Relaxed structures from a DFT study of these cases:
- O in place of one Ru atom in the top plane of the stepped Ru(10-15) surface
- O in place of one Ru atom 0.8 Å below the stepped Ru(10-15) surface
- O in place of one Ru atom 2.3 Å below the stepped Ru(10-15) surface
- O in place of one Ru atom 3.9 Å below the stepped Ru(10-15) surface

They can include metastable forms, forms that only their symmetry keeps from distorting, and reference structures, such as a clean host or a free molecule. Many lattices were held, and may come from another functional. Learned potentials proposed many of the starting structures, and made any amorphous part.

A slab (1 O and 77 Ru atoms), relaxed in rev-vdW-DF2 with the first 21 atoms held:
78
Lattice="12.5576 0 0 -0.8766 8.0795 0 0 0 23.3" pbc="T T F"
Ru 1.042 0.113 5.5
Ru 0.75 2.806 5.5
Ru 0.458 5.499 5.5
Ru 6.737 2.093 5.634
Ru 6.444 4.787 5.634
Ru 6.152 7.48 5.634
Ru 11.262 1.222 6.303
Ru 10.97 3.915 6.303
Ru 10.678 6.608 6.303
Ru 4.691 0.509 6.437
Ru 4.399 3.202 6.437
Ru 4.107 5.895 6.437
Ru 8.925 2.331 7.106
Ru 8.632 5.024 7.106
Ru 8.34 7.717 7.106
Ru 2.354 1.618 7.24
Ru 2.061 4.311 7.24
Ru 1.769 7.004 7.24
Ru 6.879 0.746 7.909
Ru 6.587 3.439 7.909
Ru 6.295 6.133 7.909
Ru 0.293 0.031 7.946
Ru 0.001 2.724 7.943
Ru -0.291 5.416 7.943
Ru 4.543 1.853 8.672
Ru 4.24 4.552 8.66
Ru 3.959 7.242 8.676
Ru 10.529 1.142 8.793
Ru 10.241 3.835 8.79
Ru 9.945 6.528 8.794
Ru 2.494 0.27 9.491
Ru 2.203 2.966 9.495
Ru 1.913 5.657 9.495
Ru 8.198 2.254 9.611
Ru 7.901 4.944 9.615
Ru 7.607 7.636 9.61
Ru -0.439 6.763 10.247
Ru 0.14 1.378 10.251
Ru -0.138 4.073 10.256
Ru 6.151 0.677 10.428
Ru 5.843 3.368 10.432
Ru 5.566 6.04 10.44
Ru 10.378 2.49 11.091
Ru 10.087 5.179 11.089
Ru 9.78 7.874 11.103
Ru 3.793 1.774 11.228
Ru 3.212 7.166 11.238
Ru 3.513 4.466 11.251
Ru 8.355 0.899 11.892
Ru 8.049 3.608 11.903
Ru 7.761 6.282 11.889
Ru 1.743 0.183 12.017
Ru 1.462 2.879 12.018
Ru 1.167 5.579 12.019
Ru 6 2.024 12.69
Ru 5.684 4.71 12.731
Ru 5.442 7.398 12.669
Ru 11.979 1.304 12.812
Ru 11.704 3.997 12.812
Ru 11.398 6.684 12.809
Ru 3.885 0.437 13.509
Ru 3.645 3.116 13.504
Ru 3.352 5.817 13.487
Ru 9.32 5.095 13.643
Ru 9.61 2.413 13.654
Ru 8.989 7.758 13.685
Ru 1.547 1.528 14.24
Ru 1.301 4.23 14.22
Ru 0.96 6.918 14.237
Ru 7.611 0.89 14.332
Ru 7.349 3.478 14.328
Ru 7.028 6.179 14.47
Ru 11.878 2.662 14.957
Ru 11.579 5.333 14.959
Ru 11.265 8.038 14.952
Ru 5.314 1.785 15.103
Ru 4.803 7.337 15.105
O 5.97 6.241 16.103

A slab (1 O and 77 Ru atoms), relaxed in rev-vdW-DF2 with the first 21 atoms held:
78
Lattice="12.5576 0 0 -0.8766 8.0795 0 0 0 23.3" pbc="T T F"
Ru 1.042 0.113 5.5
Ru 0.75 2.806 5.5
Ru 0.458 5.499 5.5
Ru 6.737 2.093 5.634
Ru 6.444 4.787 5.634
Ru 6.152 7.48 5.634
Ru 11.262 1.222 6.303
Ru 10.97 3.915 6.303
Ru 10.678 6.608 6.303
Ru 4.691 0.509 6.437
Ru 4.399 3.202 6.437
Ru 4.107 5.895 6.437
Ru 8.925 2.331 7.106
Ru 8.632 5.024 7.106
Ru 8.34 7.717 7.106
Ru 2.354 1.618 7.24
Ru 2.061 4.311 7.24
Ru 1.769 7.004 7.24
Ru 6.879 0.746 7.909
Ru 6.587 3.439 7.909
Ru 6.295 6.133 7.909
Ru 0.293 0.032 7.946
Ru 0.001 2.725 7.944
Ru -0.29 5.415 7.943
Ru 4.543 1.855 8.675
Ru 4.242 4.543 8.659
Ru 3.958 7.244 8.673
Ru 10.529 1.147 8.795
Ru 10.239 3.837 8.795
Ru 9.947 6.531 8.789
Ru 2.493 0.271 9.493
Ru 2.207 2.964 9.494
Ru 1.912 5.652 9.495
Ru 8.191 2.255 9.608
Ru 7.901 4.946 9.614
Ru 7.614 7.638 9.611
Ru 0.141 1.378 10.25
Ru -0.44 6.76 10.25
Ru -0.136 4.072 10.254
Ru 6.152 0.658 10.428
Ru 5.856 3.373 10.442
Ru 5.554 6.041 10.431
Ru 10.364 2.489 11.106
Ru 10.087 5.185 11.087
Ru 9.795 7.876 11.09
Ru 3.8 1.767 11.238
Ru 3.209 7.158 11.228
Ru 3.513 4.467 11.251
Ru 8.352 0.915 11.89
Ru 8.052 3.609 11.891
Ru 7.761 6.282 11.899
Ru 1.742 0.193 12.018
Ru 1.459 2.884 12.018
Ru 1.171 5.576 12.018
Ru 6.026 2.02 12.67
Ru 5.686 4.701 12.734
Ru 5.42 7.388 12.688
Ru 11.984 1.308 12.812
Ru 11.699 4.003 12.806
Ru 11.4 6.685 12.813
Ru 3.887 0.406 13.511
Ru 3.647 3.113 13.487
Ru 3.353 5.81 13.506
Ru 9.318 5.104 13.646
Ru 9.03 7.787 13.648
Ru 9.566 2.429 13.686
Ru 1.548 1.533 14.236
Ru 1.302 4.225 14.221
Ru 0.964 6.916 14.241
Ru 7.624 0.767 14.33
Ru 7.05 6.263 14.327
Ru 7.312 3.552 14.47
Ru 11.855 2.663 14.951
Ru 11.584 5.336 14.958
Ru 11.282 8.044 14.955
Ru 5.388 1.937 15.106
Ru 4.699 7.469 15.099
O 6.297 3.257 16.103

A slab (1 O and 77 Ru atoms), relaxed in rev-vdW-DF2 with the first 21 atoms held:
78
Lattice="12.5576 0 0 -0.8766 8.0795 0 0 0 23.3" pbc="T T F"
Ru 1.042 0.113 5.5
Ru 0.75 2.806 5.5
Ru 0.458 5.499 5.5
Ru 6.737 2.093 5.634
Ru 6.444 4.787 5.634
Ru 6.152 7.48 5.634
Ru 11.262 1.222 6.303
Ru 10.97 3.915 6.303
Ru 10.678 6.608 6.303
Ru 4.691 0.509 6.437
Ru 4.399 3.202 6.437
Ru 4.107 5.895 6.437
Ru 8.925 2.331 7.106
Ru 8.632 5.024 7.106
Ru 8.34 7.717 7.106
Ru 2.354 1.618 7.24
Ru 2.061 4.311 7.24
Ru 1.769 7.004 7.24
Ru 6.879 0.746 7.909
Ru 6.587 3.439 7.909
Ru 6.295 6.133 7.909
Ru 0.292 0.031 7.946
Ru 0.001 2.725 7.949
Ru -0.287 5.415 7.949
Ru 4.533 1.853 8.658
Ru 4.239 4.546 8.654
Ru 3.95 7.239 8.657
Ru 10.528 1.144 8.792
Ru 10.235 3.836 8.792
Ru 9.944 6.531 8.793
Ru 2.495 0.273 9.49
Ru 2.205 2.962 9.496
Ru 1.917 5.655 9.498
Ru 8.195 2.258 9.62
Ru 7.892 4.953 9.606
Ru 7.604 7.631 9.611
Ru -0.438 6.762 10.246
Ru 0.139 1.376 10.256
Ru -0.152 4.068 10.257
Ru 6.132 0.666 10.423
Ru 5.847 3.359 10.417
Ru 5.561 6.053 10.427
Ru 10.376 2.489 11.082
Ru 10.083 5.184 11.087
Ru 9.793 7.872 11.087
Ru 3.796 1.77 11.23
Ru 3.512 4.47 11.234
Ru 3.211 7.164 11.218
Ru 8.333 0.903 11.885
Ru 8.036 3.605 11.914
Ru 7.714 6.282 11.946
Ru 1.757 0.187 12.008
Ru 1.464 2.882 12.017
Ru 1.172 5.573 12.009
Ru 6.019 2.025 12.703
Ru 5.742 4.731 12.657
Ru 5.46 7.376 12.682
Ru 11.977 1.284 12.823
Ru 11.676 4.002 12.828
Ru 11.413 6.686 12.816
Ru 3.606 3.114 13.545
Ru 3.325 5.817 13.508
Ru 3.916 0.431 13.568
Ru 9.386 5.106 13.583
Ru 9.069 7.814 13.591
Ru 9.625 2.411 13.652
Ru 1.573 1.534 14.217
Ru 1.272 4.218 14.221
Ru 0.996 6.908 14.22
Ru 7.575 0.842 14.332
Ru 7.378 3.404 14.427
Ru 11.879 2.646 14.973
Ru 5.041 4.638 15.019
Ru 11.599 5.356 14.977
Ru 4.759 7.35 15.034
Ru 11.298 8.033 14.971
Ru 5.266 1.872 15.111
O 6.725 4.45 15.895

A slab (1 O and 77 Ru atoms), relaxed in rev-vdW-DF2 with the first 21 atoms held:
78
Lattice="12.5576 0 0 -0.8766 8.0795 0 0 0 23.3" pbc="T T F"
Ru 1.042 0.113 5.5
Ru 0.75 2.806 5.5
Ru 0.458 5.499 5.5
Ru 6.737 2.093 5.634
Ru 6.444 4.787 5.634
Ru 6.152 7.48 5.634
Ru 11.262 1.222 6.303
Ru 10.97 3.915 6.303
Ru 10.678 6.608 6.303
Ru 4.691 0.509 6.437
Ru 4.399 3.202 6.437
Ru 4.107 5.895 6.437
Ru 8.925 2.331 7.106
Ru 8.632 5.024 7.106
Ru 8.34 7.717 7.106
Ru 2.354 1.618 7.24
Ru 2.061 4.311 7.24
Ru 1.769 7.004 7.24
Ru 6.879 0.746 7.909
Ru 6.587 3.439 7.909
Ru 6.295 6.133 7.909
Ru 0.292 0.032 7.949
Ru -0.289 5.416 7.949
Ru 0.001 2.724 7.951
Ru 4.532 1.854 8.658
Ru 4.239 4.549 8.656
Ru 3.946 7.241 8.655
Ru 10.528 1.143 8.793
Ru 10.237 3.836 8.793
Ru 9.945 6.529 8.796
Ru 2.497 0.271 9.492
Ru 2.206 2.959 9.497
Ru 1.918 5.656 9.504
Ru 8.192 2.25 9.611
Ru 7.894 4.95 9.609
Ru 7.602 7.632 9.604
Ru -0.436 6.764 10.25
Ru 0.142 1.377 10.26
Ru -0.152 4.07 10.261
Ru 6.136 0.667 10.425
Ru 5.84 3.365 10.415
Ru 5.559 6.054 10.422
Ru 10.369 2.491 11.088
Ru 10.083 5.185 11.089
Ru 9.791 7.87 11.088
Ru 3.507 4.464 11.231
Ru 3.218 7.156 11.241
Ru 3.796 1.774 11.251
Ru 8.344 0.901 11.891
Ru 8.045 3.596 11.883
Ru 7.717 6.29 11.926
Ru 1.751 0.188 12.016
Ru 1.464 2.882 12.02
Ru 1.165 5.576 12.014
Ru 6.002 2.026 12.686
Ru 5.743 4.747 12.667
Ru 5.465 7.376 12.668
Ru 11.97 1.287 12.827
Ru 11.667 4.005 12.83
Ru 11.408 6.689 12.822
Ru 3.339 5.791 13.507
Ru 3.915 0.42 13.55
Ru 3.618 3.119 13.572
Ru 9.349 5.086 13.605
Ru 9.072 7.801 13.588
Ru 9.618 2.392 13.653
Ru 1.571 1.539 14.218
Ru 1.256 4.228 14.231
Ru 0.992 6.911 14.226
Ru 7.279 3.556 14.316
Ru 7.563 0.891 14.377
Ru 11.864 2.645 14.97
Ru 5.064 4.631 15.022
Ru 11.582 5.356 14.974
Ru 4.807 7.337 15.04
Ru 11.301 8.033 14.975
Ru 5.349 1.894 15.136
O 6.581 0.648 16.189

A slab (1 O and 77 Ru atoms), relaxed in rev-vdW-DF2 with the first 21 atoms held:
78
Lattice="12.5576 0 0 -0.8766 8.0795 0 0 0 23.3" pbc="T T F"
Ru 1.042 0.113 5.5
Ru 0.75 2.806 5.5
Ru 0.458 5.499 5.5
Ru 6.737 2.093 5.634
Ru 6.444 4.787 5.634
Ru 6.152 7.48 5.634
Ru 11.262 1.222 6.303
Ru 10.97 3.915 6.303
Ru 10.678 6.608 6.303
Ru 4.691 0.509 6.437
Ru 4.399 3.202 6.437
Ru 4.107 5.895 6.437
Ru 8.925 2.331 7.106
Ru 8.632 5.024 7.106
Ru 8.34 7.717 7.106
Ru 2.354 1.618 7.24
Ru 2.061 4.311 7.24
Ru 1.769 7.004 7.24
Ru 6.879 0.746 7.909
Ru 6.587 3.439 7.909
Ru 6.295 6.133 7.909
Ru 0.292 0.031 7.947
Ru 0.001 2.724 7.95
Ru -0.29 5.416 7.95
Ru 4.534 1.854 8.658
Ru 4.242 4.547 8.658
Ru 3.949 7.24 8.658
Ru 10.529 1.142 8.792
Ru 10.237 3.838 8.793
Ru 9.945 6.53 8.795
Ru 2.498 0.271 9.494
Ru 2.204 2.963 9.496
Ru 1.916 5.656 9.496
Ru 8.194 2.252 9.614
Ru 7.893 4.952 9.612
Ru 7.603 7.629 9.612
Ru -0.433 6.764 10.247
Ru 0.139 1.375 10.258
Ru -0.151 4.07 10.258
Ru 6.134 0.662 10.419
Ru 5.843 3.362 10.417
Ru 5.554 6.052 10.423
Ru 10.37 2.49 11.082
Ru 10.081 5.186 11.089
Ru 9.788 7.869 11.09
Ru 3.789 1.772 11.237
Ru 3.509 4.46 11.233
Ru 3.215 7.166 11.233
Ru 8.336 0.901 11.89
Ru 8.042 3.6 11.89
Ru 7.712 6.286 11.944
Ru 1.748 0.189 12.012
Ru 1.458 2.881 12.015
Ru 1.171 5.577 12.017
Ru 5.997 2.014 12.68
Ru 5.733 4.727 12.683
Ru 5.442 7.383 12.686
Ru 11.97 1.288 12.825
Ru 11.677 4.009 12.827
Ru 11.41 6.689 12.817
Ru 3.351 5.812 13.467
Ru 3.922 0.422 13.574
Ru 9.643 2.41 13.639
Ru 3.628 3.12 13.574
Ru 9.362 5.087 13.594
Ru 9.064 7.813 13.597
Ru 1.561 1.536 14.224
Ru 1.272 4.224 14.219
Ru 0.989 6.912 14.224
Ru 7.564 0.866 14.328
Ru 7.281 3.467 14.329
Ru 11.878 2.656 14.971
Ru 11.588 5.353 14.974
Ru 11.3 8.034 14.97
Ru 5.302 1.934 15.106
Ru 5.108 4.564 15.104
Ru 4.799 7.407 15.106
O 4.811 5.97 16.322

A slab (1 O and 77 Ru atoms), relaxed in rev-vdW-DF2 with the first 21 atoms held:
78
Lattice="12.5576 0 0 -0.8766 8.0795 0 0 0 23.3" pbc="T T F"
Ru 1.042 0.113 5.5
Ru 0.75 2.806 5.5
Ru 0.458 5.499 5.5
Ru 6.737 2.093 5.634
Ru 6.444 4.787 5.634
Ru 6.152 7.48 5.634
Ru 11.262 1.222 6.303
Ru 10.97 3.915 6.303
Ru 10.678 6.608 6.303
Ru 4.691 0.509 6.437
Ru 4.399 3.202 6.437
Ru 4.107 5.895 6.437
Ru 8.925 2.331 7.106
Ru 8.632 5.024 7.106
Ru 8.34 7.717 7.106
Ru 2.354 1.618 7.24
Ru 2.061 4.311 7.24
Ru 1.769 7.004 7.24
Ru 6.879 0.746 7.909
Ru 6.587 3.439 7.909
Ru 6.295 6.133 7.909
Ru -0.294 5.417 7.941
Ru 0.298 0.033 7.955
Ru 0.006 2.722 7.955
Ru 4.538 1.855 8.661
Ru 4.246 4.551 8.665
Ru 3.954 7.237 8.666
Ru 10.515 1.141 8.785
Ru 10.234 3.837 8.803
Ru 9.944 6.528 8.802
Ru 2.494 0.272 9.495
Ru 2.202 2.961 9.494
Ru 1.917 5.658 9.492
Ru 8.199 2.252 9.631
Ru 7.888 4.943 9.599
Ru 7.616 7.64 9.63
Ru 0.198 1.383 10.228
Ru -0.136 4.084 10.243
Ru -0.424 6.753 10.243
Ru 6.143 0.665 10.433
Ru 5.848 3.359 10.43
Ru 5.554 6.052 10.434
Ru 10.345 2.531 11.109
Ru 10.071 5.18 11.085
Ru 9.77 7.823 11.108
Ru 3.795 1.772 11.247
Ru 3.498 4.454 11.238
Ru 3.202 7.171 11.242
Ru 8.345 0.904 11.923
O 11.65 1.262 11.878
Ru 8.053 3.591 11.906
Ru 7.756 6.299 11.907
Ru 1.772 0.17 12.025
Ru 1.476 2.906 12.025
Ru 1.169 5.575 12.025
Ru 6.015 2.016 12.697
Ru 5.702 4.704 12.708
Ru 5.419 7.4 12.701
Ru 11.7 4.06 12.808
Ru 11.421 6.623 12.807
Ru 3.919 0.432 13.56
Ru 3.631 3.112 13.556
Ru 9.363 5.104 13.631
Ru 3.34 5.809 13.551
Ru 9.611 2.436 13.722
Ru 9.035 7.762 13.721
Ru 1.456 1.52 14.148
Ru 1.278 4.228 14.229
Ru 0.987 6.914 14.229
Ru 7.567 0.82 14.374
Ru 7.281 3.506 14.371
Ru 6.985 6.216 14.369
Ru 11.787 2.604 14.839
Ru 11.197 8.07 14.835
Ru 11.604 5.348 15.012
Ru 5.327 1.94 15.117
Ru 5.038 4.634 15.124
Ru 4.738 7.324 15.119

A slab (1 O and 77 Ru atoms), relaxed in rev-vdW-DF2 with the first 21 atoms held:
78
Lattice="12.5576 0 0 -0.8766 8.0795 0 0 0 23.3" pbc="T T F"
Ru 1.042 0.113 5.5
Ru 0.75 2.806 5.5
Ru 0.458 5.499 5.5
Ru 6.737 2.093 5.634
Ru 6.444 4.787 5.634
Ru 6.152 7.48 5.634
Ru 11.262 1.222 6.303
Ru 10.97 3.915 6.303
Ru 10.678 6.608 6.303
Ru 4.691 0.509 6.437
Ru 4.399 3.202 6.437
Ru 4.107 5.895 6.437
Ru 8.925 2.331 7.106
Ru 8.632 5.024 7.106
Ru 8.34 7.717 7.106
Ru 2.354 1.618 7.24
Ru 2.061 4.311 7.24
Ru 1.769 7.004 7.24
Ru 6.879 0.746 7.909
Ru 6.587 3.439 7.909
Ru 6.295 6.133 7.909
Ru -0.291 5.417 7.948
Ru 0.288 0.036 7.951
Ru -0.002 2.718 7.952
Ru 4.535 1.855 8.66
Ru 4.238 4.545 8.661
Ru 3.946 7.24 8.665
Ru 10.533 1.143 8.802
Ru 10.233 3.832 8.792
Ru 9.941 6.533 8.791
Ru 2.491 0.273 9.491
Ru 2.2 2.961 9.492
Ru 1.912 5.657 9.49
Ru 8.205 2.255 9.616
Ru 7.895 4.943 9.607
Ru 7.62 7.637 9.615
Ru -0.147 4.058 10.224
Ru -0.441 6.775 10.224
Ru 0.124 1.374 10.256
Ru 6.136 0.666 10.426
Ru 5.844 3.359 10.426
Ru 5.547 6.049 10.424
Ru 10.399 2.46 11.092
Ru 10.068 5.18 11.08
Ru 9.808 7.905 11.09
Ru 3.788 1.771 11.235
Ru 3.495 4.45 11.237
Ru 3.194 7.174 11.237
Ru 8.342 0.906 11.867
Ru 8.056 3.587 11.892
Ru 7.756 6.299 11.89
Ru 1.729 0.195 12.026
Ru 1.438 2.871 12.027
Ru 1.164 5.573 12.004
Ru 6.013 2.013 12.687
Ru 5.731 4.708 12.69
Ru 5.428 7.4 12.683
Ru 11.696 4.036 12.777
Ru 11.412 6.646 12.776
Ru 3.897 0.433 13.549
Ru 3.611 3.104 13.546
Ru 3.341 5.81 13.534
Ru 9.351 5.103 13.621
Ru 9.65 2.414 13.666
Ru 9.07 7.79 13.659
Ru 1.553 1.531 14.205
Ru 1.311 4.275 14.188
Ru 1.029 6.874 14.187
Ru 7.299 3.498 14.349
Ru 7.004 6.226 14.345
Ru 7.563 0.819 14.357
Ru 11.689 2.735 14.915
Ru 11.132 7.917 14.914
Ru 11.606 5.349 14.966
Ru 5.328 1.938 15.102
Ru 5.046 4.632 15.103
Ru 4.748 7.325 15.102
O 0.32 1.4 15.754

A slab (1 O and 77 Ru atoms), relaxed in rev-vdW-DF2 with the first 21 atoms held:
78
Lattice="12.5576 0 0 -0.8766 8.0795 0 0 0 23.3" pbc="T T F"
Ru 1.042 0.113 5.5
Ru 0.75 2.806 5.5
Ru 0.458 5.499 5.5
Ru 6.737 2.093 5.634
Ru 6.444 4.787 5.634
Ru 6.152 7.48 5.634
Ru 11.262 1.222 6.303
Ru 10.97 3.915 6.303
Ru 10.678 6.608 6.303
Ru 4.691 0.509 6.437
Ru 4.399 3.202 6.437
Ru 4.107 5.895 6.437
Ru 8.925 2.331 7.106
Ru 8.632 5.024 7.106
Ru 8.34 7.717 7.106
Ru 2.354 1.618 7.24
Ru 2.061 4.311 7.24
Ru 1.769 7.004 7.24
Ru 6.879 0.746 7.909
Ru 6.587 3.439 7.909
Ru 6.295 6.133 7.909
Ru 0.291 0.03 7.943
Ru 0.002 2.723 7.957
Ru -0.291 5.419 7.956
Ru 4.295 4.553 8.65
Ru 4.543 1.853 8.669
Ru 3.958 7.244 8.671
Ru 10.529 1.143 8.795
Ru 10.241 3.835 8.792
Ru 9.946 6.531 8.797
Ru 2.499 0.272 9.497
Ru 2.192 2.919 9.503
Ru 1.888 5.699 9.504
Ru 8.181 2.262 9.622
Ru 7.904 4.945 9.616
Ru 7.6 7.625 9.623
Ru -0.433 6.762 10.247
Ru 0.146 1.381 10.251
Ru -0.15 4.071 10.28
O 3.203 4.436 10.304
Ru 6.147 0.667 10.436
Ru 5.896 3.343 10.432
Ru 5.598 6.077 10.431
Ru 10.37 2.488 11.09
Ru 10.084 5.182 11.092
Ru 9.781 7.876 11.104
Ru 3.812 1.721 11.252
Ru 3.213 7.217 11.251
Ru 8.347 0.902 11.919
Ru 8.064 3.603 11.912
Ru 7.77 6.291 11.908
Ru 1.75 0.191 12.023
Ru 1.439 2.866 12.04
Ru 1.141 5.59 12.042
Ru 6.006 2.019 12.696
Ru 5.679 4.701 12.683
Ru 5.422 7.392 12.695
Ru 12 1.32 12.818
Ru 11.684 3.996 12.842
Ru 11.418 6.677 12.822
Ru 3.648 3.119 13.527
Ru 3.358 5.808 13.518
Ru 3.912 0.422 13.555
Ru 9.344 5.106 13.647
Ru 9.634 2.402 13.654
Ru 9.052 7.796 13.665
Ru 1.572 1.541 14.245
Ru 1.288 4.225 14.224
Ru 0.988 6.909 14.247
Ru 7.548 0.817 14.368
Ru 7.264 3.52 14.354
Ru 6.97 6.191 14.353
Ru 11.89 2.661 14.988
Ru 11.604 5.346 14.991
Ru 11.272 8.039 14.961
Ru 5.304 1.949 15.108
Ru 5.022 4.627 15.09
Ru 4.72 7.301 15.105

A slab (1 O and 77 Ru atoms), relaxed in rev-vdW-DF2 with the first 21 atoms held:
78
Lattice="12.5576 0 0 -0.8766 8.0795 0 0 0 23.3" pbc="T T F"
Ru 1.042 0.113 5.5
Ru 0.75 2.806 5.5
Ru 0.458 5.499 5.5
Ru 6.737 2.093 5.634
Ru 6.444 4.787 5.634
Ru 6.152 7.48 5.634
Ru 11.262 1.222 6.303
Ru 10.97 3.915 6.303
Ru 10.678 6.608 6.303
Ru 4.691 0.509 6.437
Ru 4.399 3.202 6.437
Ru 4.107 5.895 6.437
Ru 8.925 2.331 7.106
Ru 8.632 5.024 7.106
Ru 8.34 7.717 7.106
Ru 2.354 1.618 7.24
Ru 2.061 4.311 7.24
Ru 1.769 7.004 7.24
Ru 6.879 0.746 7.909
Ru 6.587 3.439 7.909
Ru 6.295 6.133 7.909
Ru 0.003 2.729 7.948
Ru -0.287 5.412 7.949
Ru 0.292 0.03 7.952
Ru 4.532 1.861 8.66
Ru 4.213 4.546 8.664
Ru 3.95 7.233 8.662
Ru 10.524 1.144 8.791
Ru 10.241 3.835 8.793
Ru 9.943 6.529 8.79
Ru 2.484 0.272 9.483
Ru 2.219 2.989 9.492
Ru 1.929 5.635 9.494
Ru 8.177 2.263 9.618
Ru 7.897 4.945 9.609
Ru 7.599 7.624 9.62
Ru 0.141 1.373 10.246
Ru -0.134 4.072 10.25
Ru -0.44 6.766 10.243
Ru 6.139 0.665 10.427
Ru 5.864 3.345 10.403
Ru 5.57 6.07 10.403
Ru 10.364 2.485 11.081
Ru 10.074 5.179 11.083
Ru 9.791 7.877 11.088
Ru 3.793 1.721 11.22
Ru 3.196 7.213 11.219
Ru 8.346 0.903 11.902
Ru 8.048 3.6 11.901
Ru 7.757 6.29 11.902
Ru 1.749 0.189 12.018
Ru 1.432 2.871 12.005
Ru 1.136 5.58 12.006
O 3.801 4.496 12.251
Ru 5.999 2.014 12.692
Ru 5.752 4.711 12.673
Ru 5.415 7.397 12.693
Ru 11.994 1.314 12.805
Ru 11.677 3.993 12.809
Ru 11.416 6.678 12.804
Ru 3.93 0.424 13.553
Ru 9.63 2.405 13.642
Ru 3.621 3.038 13.578
Ru 9.34 5.103 13.636
Ru 3.312 5.884 13.574
Ru 9.042 7.793 13.658
Ru 1.562 1.542 14.238
Ru 1.242 4.221 14.216
Ru 0.985 6.904 14.239
Ru 7.572 0.819 14.353
Ru 7.271 3.514 14.355
Ru 6.979 6.203 14.356
Ru 11.868 2.65 14.964
Ru 11.579 5.35 14.963
Ru 11.274 8.037 14.954
Ru 5.354 1.935 15.132
Ru 5.07 4.635 15.146
Ru 4.765 7.33 15.132
